Trigonal CdTiWO6 from first principles

CdTiWO6 was modelled from CdTiTeO6 (P312; itself a constructed crystal) by replacing Te by W.

HSE06: hybrid DFT (our DFT code), gave the structure
r2SCAN: meta-GGA DFT (our DFT code), relaxed for itself
PET-OMAD-S+D3(BJ): machine-learned potential, relaxed for itself

Computing times, on virtual CPUs of a shared AMD EPYC server
Method | k-points | One run
HSE06 (our DFT code) | 6×6×5 | 78 s on 2 CPUs
r2SCAN (our DFT code) | 6×6×5 | 33 s on 1 CPU
r2SCAN+rVV10 (our DFT code) | 6×6×5 | 20 s on 1 CPU
mTASK (VASP) | 6×6×5 | not given
B3LYP (our DFT code) | 3×3×3 | 38 s on 1 CPU
G0W0@r2SCAN (VASP) | 4×4×4 | not given
evGW0@PBEsol (VASP) | 4×4×3 | not given
G0W0+BSE (VASP) | 6×6×6 | not given
PET-OMAD-S+D3(BJ) | n/a | under 1 s on 1 CPU
One run is the wall time to compute the 9-atom cell from scratch, at fixed geometry with those k-points, plus any analysis of its bands, orbitals and charges, which differs between methods. Semilocal runs correct the energies, forces and stresses of B3LYP (our DFT code) for a coarse k-mesh, and a single run's time leaves them out. The time of a method with +BSE in its name includes its semilocal bands and screening, but not the run whose gap it borrows.

Spin-orbit coupling is left out of the properties listed below, though the crystal holds W.

The crystal is trigonal (P312). Its primitive cell in JSON:
{"lattice_angstrom": [[5.1065, 0.0, 0.0], [-2.5532, 4.4224, 0.0], [0.0, 0.0, 4.8407]], "species": ["O", "O", "O", "O", "O", "O", "Ti", "Cd", "W"], "fractional": [[0.3723, 0.0058, 0.2836], [0.9942, 0.3665, 0.2836], [0.6335, 0.6277, 0.2836], [0.9942, 0.6277, 0.7164], [0.6335, 0.0058, 0.7164], [0.3723, 0.3665, 0.7164], [0.3333, 0.6667, 0.5], [0.0, 0.0, 0.0], [0.6667, 0.3333, 0.5]]}

At 0 K, HSE06 finds it unstable, with imaginary vibration at the zone centre (down to 112i cm⁻¹).

Property | HSE06 | r2SCAN | PET-OMAD-S+D3(BJ)
Band gap (eV) | 4.26 | 3.13 | n/a
Formation energy (eV/atom) | −2.286 | −2.454 | n/a
Volume per atom (Å³) | 12.15 | 12.08 | 11.77
Bulk modulus (GPa) | n/a | n/a | 135
Harmonic-mean electron mass (m_e) | n/a | 1.403 | n/a

In HSE06 the gap is direct. The self-consistent evGW0@PBEsol in the program VASP gives a band gap of 4.50 eV. Excitons were added by the Bethe-Salpeter equation (G0W0+BSE, in VASP), on r2SCAN bands moved rigidly to the gap of G0W0@r2SCAN. In tests, such excitons' binding energies lay 10 to 90% above those of published calculations. The ions are held still. In a polar crystal their screening weakens the real binding, at times severalfold if it is well under 1 eV. The equation's k-mesh and limited bands can put its refractive index 5% off, or 10% near the absorption edge. Too narrow a borrowed gap puts the excitons too low by as much, and an index too high. In G0W0+BSE, the lowest direct exciton's binding energy is 0.49 eV and the mean refractive index at 589 nm is 2.39. The binding energy counts from the smallest direct gap, and that exciton is dark or weak.